Relaxed point defects in Ti5VC6 (C2/m)

Each is one defect in a periodic cell, named by the atoms that it adds and removes. Nearby atoms may have rearranged, and its site needn't be the most stable one. Unless it was free, the lattice is the bulk crystal's, which may come from another functional.

One interstitial H atom (C24HTi20V4), relaxed in r2SCAN with the lattice free:
49
Lattice="-6.1479 -4.5552 -4.9751 1.7556 0.0067 9.9424 -6.1597 4.5621 -4.9669" pbc="T T T"
V -10.411 -0.063 -7.556
C -9.671 -1.494 -6.254
C -9.671 1.501 -6.238
Ti -8.791 0.012 -4.983
C -5.255 -3.058 -3.729
C -7.911 -1.492 -3.723
C -10.569 0.01 -3.721
C -5.303 0.004 -3.718
C -7.902 1.505 -3.714
C -5.249 3.062 -3.716
Ti -7.095 -3.006 -2.524
Ti -4.396 -1.533 -2.488
V -7.041 0.016 -2.491
Ti -4.395 1.51 -2.489
Ti -7.045 3.042 -2.497
H -5.576 -3.726 -1.656
C -6.163 -1.499 -1.267
C -8.769 0.01 -1.266
C -3.491 -0.002 -1.261
C -6.168 1.505 -1.265
Ti -7.91 -1.528 -0.031
Ti -2.629 -1.518 -0.002
Ti -10.544 0.018 -0.002
Ti -5.27 0.003 -0.013
Ti -7.917 1.544 -0.018
Ti -2.644 1.523 -0.007
Ti -5.278 3.034 0.008
Ti -5.262 -3.006 0.067
C -7.055 -0.003 1.249
C -1.783 0.003 1.249
C -4.383 -1.495 1.262
C -4.39 1.503 1.256
Ti -3.51 -3.037 2.485
Ti -6.131 -1.523 2.493
V -3.53 0.013 2.49
Ti -6.147 1.537 2.488
Ti -3.533 3.056 2.478
C -5.283 -3.051 3.709
C -2.645 -1.494 3.709
C -5.245 0.009 3.713
C -0.028 -0.033 3.748
C -2.66 1.509 3.708
C -5.295 3.068 3.709
Ti -4.398 -1.513 4.967
Ti -1.784 0.008 4.985
Ti -4.402 1.533 4.969
C -0.864 -1.493 6.225
C -0.866 1.495 6.235
V -0.016 -0.001 7.464

One interstitial B atom (BC36Ti30V6), relaxed in r2SCAN with the lattice free:
73
Lattice="7.9 4.5613 0.0002 7.9272 -4.6085 -0.0206 0.8811 4.5597 -9.9222" pbc="T T T"
C 9.664 1.512 -8.684
C 7.067 3.027 -8.698
C 12.337 3.003 -8.691
C 9.648 4.517 -8.702
C 14.934 4.503 -8.694
C 7.046 6.042 -8.669
C 12.366 5.954 -8.707
C 4.288 4.462 -8.618
C 9.796 7.641 -8.612
B 3.337 3.347 -7.946
Ti 10.547 3.056 -7.451
V 13.197 4.516 -7.495
Ti 7.884 1.516 -7.449
Ti 5.417 2.967 -7.44
V 7.91 4.547 -7.434
Ti 10.526 5.916 -7.441
Ti 5.276 6.076 -7.438
Ti 7.902 7.595 -7.439
V 10.35 0.323 -7.306
C 3.487 3.087 -6.362
C 8.786 -0.004 -6.204
C 6.161 1.463 -6.219
C 11.414 1.515 -6.209
C 14.072 2.997 -6.244
C 8.765 3.065 -6.213
C 6.183 4.543 -6.223
C 11.457 4.521 -6.215
C 8.777 6.041 -6.229
Ti 7.034 -0.042 -4.964
Ti 4.418 1.475 -4.97
Ti 1.752 3.031 -4.964
Ti 12.325 3.009 -4.971
Ti 9.663 4.542 -4.952
Ti 4.4 4.56 -4.967
Ti 7.027 6.082 -4.961
Ti 9.65 1.536 -4.911
Ti 7.037 3.022 -4.948
C 7.947 -1.553 -3.733
C 10.538 -0.051 -3.73
C 5.26 -0.019 -3.724
C 13.212 1.446 -3.731
C 2.658 1.493 -3.728
C 7.921 1.471 -3.707
C 5.279 3.046 -3.723
C 10.567 3.034 -3.715
C 7.885 4.55 -3.711
Ti 6.18 -1.566 -2.511
V 8.807 -0.056 -2.503
V 3.536 -0.025 -2.509
Ti 0.885 1.508 -2.486
Ti 6.158 1.493 -2.492
Ti 11.45 1.459 -2.524
Ti 3.522 3.029 -2.499
Ti 8.781 3.021 -2.495
V 6.148 4.554 -2.481
C 7.05 -3.123 -1.287
C 9.679 -1.563 -1.286
C 4.411 -1.541 -1.297
C 12.352 -0.064 -1.288
C 1.793 -0.025 -1.271
C 7.056 -0.023 -1.26
C 4.381 1.475 -1.255
C 9.665 1.451 -1.294
C 7.031 3.043 -1.254
Ti 10.581 2.948 -0.162
Ti 7.921 -1.561 -0.038
Ti 10.568 -0.06 -0.036
Ti 5.304 -0.042 -0.034
Ti 2.638 1.511 -0.016
Ti 7.918 1.47 -0.029
Ti 13.203 1.465 -0.037
Ti 5.283 3.006 -0.009
Ti 7.909 4.554 -0.011

One interstitial Cl atom (C36ClTi30V6), relaxed in r2SCAN with the lattice free:
73
Lattice="0.0494 -9.2289 -0.0388 -7.9245 -4.5718 0.0043 0.891 4.5675 -9.9451" pbc="T T T"
Ti -4.497 -7.423 -9.93
Ti -1.714 -6.167 -9.929
Ti -4.388 -4.607 -9.893
Ti 0.917 -4.65 -9.908
Ti -1.712 -3.136 -9.917
Ti 0.89 -1.567 -9.892
Ti 0.883 1.514 -9.903
C -0.857 -4.667 -8.683
C -3.491 -3.114 -8.652
C -0.857 -1.556 -8.651
Cl -3.558 -0.014 -8.685
C -0.876 1.48 -8.663
C -6.137 -7.709 -8.628
C -3.473 -6.124 -8.642
C -6.182 -4.603 -8.634
C -6.133 -1.517 -8.647
Ti 0.045 -6.201 -7.452
V -2.622 -4.637 -7.453
Ti -2.501 -7.583 -7.362
Ti -5.273 -6.146 -7.401
Ti -5.279 -3.076 -7.393
Ti 0.015 -3.11 -7.426
V 0.025 -0.038 -7.415
V -5.453 -9.222 -7.284
Ti -2.541 -1.699 -7.325
C -7 -9.248 -6.178
C -4.388 -7.741 -6.228
C -1.704 -6.157 -6.209
C -7.039 -6.116 -6.182
C -4.36 -4.626 -6.186
C -7.035 -3.109 -6.164
C -1.745 -3.132 -6.172
C -4.418 -1.544 -6.167
C -1.734 -0.035 -6.193
Ti -3.461 -6.217 -5.005
Ti -6.139 -10.762 -4.918
Ti -6.151 -7.688 -4.922
Ti -6.154 -4.634 -4.934
Ti -0.837 -4.645 -4.947
Ti -3.496 -3.11 -4.918
Ti -0.854 -1.574 -4.919
Ti -3.523 -0.03 -4.944
Ti -0.863 1.497 -4.915
C -5.258 -9.233 -3.711
C -2.568 -7.769 -3.716
C -5.224 -6.214 -3.725
C 0.046 -6.18 -3.71
C -2.591 -4.693 -3.728
C 0.018 -3.095 -3.679
C -2.632 -1.538 -3.659
C -0.012 -0.027 -3.668
C -5.218 -3.18 -3.475
V -4.153 -5.021 -2.633
Ti -7.108 -12.231 -2.465
Ti -4.356 -10.644 -2.48
Ti -4.348 -7.776 -2.497
Ti -1.675 -6.225 -2.495
Ti -7.049 -6.149 -2.477
Ti -1.73 -3.084 -2.486
V -7.031 -9.2 -2.431
V -1.757 -0.036 -2.444
C -5.038 -3.498 -1.951
C -6.174 -7.702 -1.251
C -6.005 -4.49 -1.287
C -3.693 -3.162 -1.286
C -6.213 -10.61 -1.214
C -3.451 -9.227 -1.236
C -0.863 -7.732 -1.233
C -3.47 -6.214 -1.246
C -0.826 -4.615 -1.247
C -0.89 -1.526 -1.229
Ti -5.317 -6.318 -0.089
Ti -2.459 -4.64 -0.076

One interstitial O atom (C36OTi30V6), relaxed in r2SCAN with the lattice free:
73
Lattice="0.0129 -9.1455 -0.004 -7.937 -4.5616 0.0241 0.9115 4.5672 -9.9655" pbc="T T T"
Ti -1.744 -6.149 -9.854
Ti -4.458 -4.561 -9.899
Ti -1.76 -2.987 -9.894
Ti -4.388 -1.518 -9.933
Ti -4.387 1.513 -9.947
C -6.131 -7.646 -8.693
C -3.494 -6.093 -8.668
C -6.193 -4.585 -8.677
C -0.878 -4.588 -8.721
C -3.499 -3.052 -8.673
C -6.138 -1.503 -8.683
C -0.846 -1.513 -8.706
C -3.534 -0.006 -8.689
C -0.844 1.493 -8.694
Ti -5.263 -6.114 -7.463
Ti 0.036 -3.071 -7.488
Ti -5.268 -3.048 -7.454
Ti -2.628 -1.522 -7.46
V -5.274 -0.007 -7.457
V 0.026 -0.016 -7.469
Ti -2.635 1.505 -7.453
Ti 0.032 3.043 -7.482
V -2.629 -4.581 -7.429
C -1.744 -3.086 -6.255
C -1.709 -0.008 -6.26
C -6.995 -9.147 -6.238
C -4.39 -7.65 -6.234
C -7.037 -6.085 -6.237
C -1.745 -6.084 -6.244
C -4.349 -4.581 -6.237
C -7.039 -3.07 -6.234
C -4.4 -1.506 -6.237
Ti -6.141 -7.626 -4.985
Ti -3.498 -6.109 -4.982
Ti -6.123 -4.578 -4.998
Ti -0.853 -4.589 -4.996
Ti -3.499 -3.051 -4.975
Ti -0.849 -1.566 -5.031
Ti -6.15 -1.525 -4.985
Ti -3.492 -0.02 -4.971
Ti -0.841 1.549 -5.041
C -2.575 -1.542 -3.82
C 0.046 0.005 -3.772
C -5.286 -9.151 -3.708
C -2.575 -7.664 -3.715
C -5.256 -6.081 -3.721
C 0.051 -6.064 -3.739
C -2.645 -4.584 -3.722
C -5.264 -3.069 -3.719
C 0.038 -3.094 -3.739
V -1.503 0.105 -2.69
Ti -4.466 -10.69 -2.502
V -7.069 -9.159 -2.506
Ti -4.46 -7.56 -2.485
Ti -7.018 -6.106 -2.475
Ti -1.745 -6.106 -2.499
V -4.382 -4.57 -2.456
Ti -1.72 -3.071 -2.517
Ti -7 -3.025 -2.484
O -2.896 -9.855 -1.638
C -6.199 -10.656 -1.252
C -0.887 -7.674 -1.309
C -3.536 -6.061 -1.252
C -0.85 -4.585 -1.27
C -3.555 -3.127 -1.251
C -0.769 -1.552 -1.274
C -6.185 -7.622 -1.247
C -6.13 -4.567 -1.244
C -3.734 -8.996 -1.096
Ti 0.005 -6.109 -0.006
Ti -2.644 -4.574 0.004
Ti -0.003 -3.042 -0.013
Ti -0.003 -0.02 -0.029

One interstitial P atom (C36PTi30V6), relaxed in r2SCAN with the lattice free:
73
Lattice="0.045 9.21 -0.0363 7.9112 -4.5661 -0.001 0.8856 -4.5612 -9.9713" pbc="T T T"
C 4.443 -4.497 -8.8
C 1.803 -2.976 -8.79
C 7.057 -3.034 -8.767
C 4.456 -1.43 -8.775
C 1.763 0.019 -8.769
C 7.04 0.06 -8.771
C 4.452 1.552 -8.763
C 7.042 -6.082 -8.731
P 1.854 3.195 -8.7
V 2.895 -4.14 -7.679
V 5.318 0.066 -7.559
Ti 7.902 -7.611 -7.526
Ti 5.286 -6.099 -7.527
V 7.9 -4.588 -7.465
Ti 5.34 -2.987 -7.533
Ti 7.778 -1.565 -7.459
Ti 2.663 -1.444 -7.529
Ti 2.674 1.377 -7.455
C 2.057 3.563 -6.877
C 6.175 -4.586 -6.277
C 3.554 -2.986 -6.28
C 0.861 -1.52 -6.276
C 6.141 -1.48 -6.264
C 3.569 0.005 -6.261
C 6.179 1.556 -6.315
C 3.393 3.176 -6.34
C 1.057 4.52 -6.329
C 0.821 1.411 -6.239
Ti 7.058 3.069 -5.052
Ti 4.399 -4.568 -4.997
Ti 7.027 -3.065 -4.995
Ti 1.762 -3.042 -4.989
Ti 4.411 -1.509 -5.005
Ti 1.745 -0.022 -4.996
Ti 7.038 0.015 -5.003
Ti 4.418 1.528 -5.009
Ti 1.741 2.991 -4.856
C 7.877 -4.588 -3.75
C 5.279 -3.082 -3.751
C 2.645 -1.519 -3.756
C 5.28 0.038 -3.783
C 7.967 1.545 -3.8
C 5.308 3.118 -3.797
C 2.647 4.607 -3.777
C 7.923 -1.485 -3.738
C 2.674 1.504 -3.738
V 3.529 0.023 -2.557
Ti 6.181 1.563 -2.554
V 6.191 4.625 -2.587
Ti 3.562 6.138 -2.572
Ti 0.916 7.674 -2.559
Ti 6.157 -1.508 -2.536
Ti 0.882 1.524 -2.52
Ti 3.56 3.095 -2.539
V 0.911 4.6 -2.526
C 7.007 -3.039 -1.319
C 4.416 -1.508 -1.32
C 1.793 0.011 -1.322
C 7.071 0.03 -1.324
C 4.418 1.541 -1.331
C 1.767 3.105 -1.321
C 7.057 3.122 -1.33
C 4.454 4.621 -1.325
C 1.79 6.128 -1.321
Ti 7.846 -4.48 -0.135
Ti 2.748 -1.532 -0.142
Ti 5.299 0.021 -0.062
Ti 7.889 1.478 -0.109
Ti 2.685 1.602 -0.123
Ti 5.303 3.095 -0.07
Ti 2.677 4.616 -0.064
Ti 5.27 -3.051 -0.038
Ti 7.918 -1.492 -0.048

One interstitial F atom (C36FTi30V6), relaxed in r2SCAN with the lattice free:
73
Lattice="7.9297 4.6093 -0.0416 7.9247 -4.6005 -0.0386 0.9313 -4.6012 -9.9199" pbc="T T T"
Ti 14.087 -3.113 -9.986
Ti 8.85 -6.308 -9.888
Ti 6.047 -4.671 -9.862
Ti 8.827 -2.991 -9.926
Ti 6.176 -1.584 -9.946
C 9.654 -4.647 -8.765
C 12.341 -3.14 -8.76
C 9.71 -7.737 -8.716
C 7.069 -6.183 -8.71
C 12.35 -6.15 -8.739
C 4.379 -4.667 -8.694
C 14.955 -4.643 -8.741
C 7.078 -3.153 -8.73
C 9.706 -1.566 -8.742
Ti 10.59 -6.182 -7.505
V 13.232 -4.659 -7.525
V 7.94 -4.643 -7.537
Ti 5.284 -3.114 -7.464
Ti 10.597 -3.122 -7.528
Ti 15.858 -3.128 -7.5
Ti 7.929 -1.566 -7.483
Ti 13.217 -1.593 -7.506
V 10.575 -0.052 -7.509
C 8.816 -6.178 -6.267
C 6.203 -4.663 -6.259
C 11.489 -4.652 -6.297
C 3.528 -3.131 -6.253
C 8.809 -3.134 -6.297
C 14.109 -3.135 -6.285
C 6.17 -1.556 -6.267
C 11.461 -1.579 -6.304
C 8.843 -0.05 -6.277
Ti 9.72 -4.635 -5.069
Ti 12.352 -3.116 -5.061
Ti 9.733 -1.635 -5.11
Ti 12.359 -0.054 -5.064
Ti 9.731 1.505 -5.071
Ti 7.056 -6.142 -5.027
Ti 7.051 -3.126 -5.046
Ti 4.41 -1.592 -5.025
Ti 7.052 -0.069 -4.994
C 7.922 -4.615 -3.802
C 10.621 -3.153 -3.794
C 5.284 -3.13 -3.758
C 7.954 -1.59 -3.763
C 13.251 -1.573 -3.785
C 2.674 -1.542 -3.753
C 10.598 -0.092 -3.821
C 5.293 -0.044 -3.718
C 8.027 1.452 -3.615
V 9.07 -0.315 -2.742
Ti 8.813 -3.11 -2.552
Ti 6.095 -1.707 -2.583
Ti 11.502 -1.619 -2.562
Ti 0.967 -1.352 -2.563
Ti 11.469 1.487 -2.581
V 14.084 -0.064 -2.519
V 3.586 -0.027 -2.539
Ti 6.129 1.591 -2.546
C 8.266 1.35 -2.16
C 9.555 1.463 -1.449
C 7.007 -3.135 -1.3
C 4.361 -1.588 -1.299
C 9.671 -1.59 -1.341
C 1.789 -0.011 -1.267
C 12.332 -0.047 -1.334
C 4.403 1.45 -1.289
C 6.97 3.167 -1.283
F 6.811 -0.299 -1.134
Ti 10.525 -0.069 -0.073
Ti 10.53 3.046 -0.071
Ti 2.618 1.487 -0.02
Ti 7.889 4.569 -0.047

One interstitial N atom (C36NTi30V6), relaxed in r2SCAN with the lattice free:
73
Lattice="-0.0001 9.1263 0.0001 7.9569 -4.5631 -0.0401 0.937 4.5632 -9.9697" pbc="T T T"
N 4.89 4.575 -9.057
C 7.167 3.069 -8.761
C 7.167 6.082 -8.761
C 7.092 9.139 -8.755
C 1.804 6.082 -8.706
C 4.494 7.624 -8.739
C 1.818 9.139 -8.726
C 4.494 10.653 -8.739
C 1.803 12.195 -8.706
C 3.913 4.575 -8.359
Ti 7.987 1.54 -7.52
Ti 5.422 2.968 -7.459
V 8.024 4.575 -7.518
Ti 5.422 6.183 -7.459
Ti 2.695 7.619 -7.488
Ti 7.987 7.611 -7.52
V 5.346 9.139 -7.522
Ti 2.695 10.658 -7.488
V 2.416 4.575 -7.308
C 6.209 1.516 -6.282
C 6.246 4.575 -6.301
C 6.209 7.635 -6.282
C 0.908 7.651 -6.255
C 3.599 9.139 -6.272
C 0.908 10.626 -6.255
C 3.541 3.064 -6.249
C 0.836 4.575 -6.17
C 3.541 6.086 -6.249
Ti 7.092 0.012 -5.013
Ti 4.449 1.536 -5.013
Ti 1.787 3.037 -4.971
Ti 7.114 3.055 -5.014
Ti 4.447 4.575 -5.014
Ti 1.787 6.113 -4.971
Ti 7.114 6.096 -5.014
Ti 4.449 7.615 -5.013
Ti 1.803 9.139 -5.001
C 7.997 -1.504 -3.766
C 5.296 0.012 -3.758
C 7.997 1.529 -3.766
C 5.352 3.078 -3.762
C 7.967 4.575 -3.775
C 5.352 6.072 -3.762
C 2.698 1.509 -3.744
C 2.669 4.575 -3.745
C 2.698 7.642 -3.744
Ti 6.236 -1.525 -2.561
V 3.587 0.012 -2.553
Ti 6.236 1.55 -2.561
Ti 0.909 1.529 -2.52
Ti 3.577 3.064 -2.535
V 0.925 4.575 -2.507
V 6.22 4.575 -2.53
Ti 3.577 6.087 -2.535
Ti 0.909 7.622 -2.52
C 7.197 0.012 -1.358
C 7.09 -3.059 -1.316
C 4.451 -1.498 -1.321
C 1.825 0.012 -1.264
C 4.45 1.522 -1.321
C 1.795 3.072 -1.288
C 7.089 3.083 -1.316
C 4.476 4.575 -1.3
C 1.795 6.079 -1.288
Ti 5.539 0.012 -0.184
Ti 5.332 -3.032 -0.053
Ti 2.644 1.62 -0.116
Ti 5.332 3.056 -0.053
Ti 2.644 7.53 -0.116
Ti 0.008 0.012 -0.012
Ti 0.041 3.035 -0.006
Ti 2.674 4.575 -0.022
Ti 0.041 6.116 -0.006

One interstitial He atom (C36HeTi30V6), relaxed in r2SCAN with the lattice free:
73
Lattice="0.0113 -9.1413 -0.0054 -7.9015 -4.5608 0.0004 0.8795 4.5636 -9.9443" pbc="T T T"
Ti -4.377 -7.614 -9.941
Ti -1.739 -6.095 -9.934
Ti 0.884 -4.578 -9.933
Ti -1.758 -3.029 -9.926
Ti -4.383 -1.524 -9.931
Ti -1.755 -0.006 -9.935
C -6.121 -7.631 -8.687
C -3.493 -6.072 -8.686
C -6.167 -4.564 -8.692
C -0.898 -4.569 -8.681
C -3.497 -3.066 -8.683
C -6.129 -1.495 -8.679
C -0.859 -1.505 -8.691
C -3.532 0.003 -8.688
C -0.864 1.497 -8.678
Ti -5.256 -6.092 -7.461
V -2.625 -4.579 -7.467
Ti -5.261 -3.051 -7.461
Ti 0.009 -3.053 -7.469
Ti -2.636 -1.524 -7.464
V -5.273 -0.005 -7.457
V 0.019 0.004 -7.49
Ti -2.631 1.519 -7.46
Ti 0.004 3.043 -7.454
C -6.98 -9.147 -6.249
C -4.386 -7.633 -6.24
C -7.031 -6.068 -6.245
C -1.761 -6.078 -6.24
C -4.36 -4.569 -6.229
C -7.031 -3.059 -6.238
C -1.759 -3.06 -6.241
C -4.402 -1.501 -6.237
C -1.732 -0.005 -6.232
Ti -0.885 -1.496 -5.065
Ti -3.515 -9.141 -4.976
Ti -6.126 -7.624 -4.986
Ti -0.858 -7.608 -4.978
Ti -3.504 -6.091 -4.977
Ti -6.144 -4.563 -4.974
Ti -0.861 -4.585 -4.987
Ti -3.505 -3.036 -4.971
Ti -6.138 -1.537 -4.986
C 0.137 -3.265 -3.777
C -5.273 -9.142 -3.727
C -2.618 -7.626 -3.701
C -5.245 -6.062 -3.705
C 0.022 -6.086 -3.723
C -2.659 -4.568 -3.711
C -5.257 -3.057 -3.712
C -2.674 -1.485 -3.725
C -0.009 0.045 -3.733
He -0.752 -1.764 -3.124
Ti -7.011 -12.167 -2.495
Ti -4.394 -10.651 -2.496
V -7.031 -9.109 -2.544
Ti -4.397 -7.596 -2.479
Ti -6.964 -6.057 -2.457
Ti -1.756 -6.07 -2.481
V -4.386 -4.563 -2.482
Ti -1.802 -3.079 -2.456
V -1.824 -9.01 -2.438
C -6.14 -10.653 -1.251
C -3.484 -9.117 -1.258
C -6.146 -7.619 -1.26
C -0.895 -7.624 -1.263
C -3.525 -6.059 -1.254
C -6.117 -4.569 -1.259
C -0.861 -4.569 -1.259
C -3.519 -3.07 -1.263
C -0.902 -1.48 -1.166
Ti -7.892 -10.654 -0.005
Ti -5.266 -9.135 -0.003
Ti 0.002 -3.034 -0.006
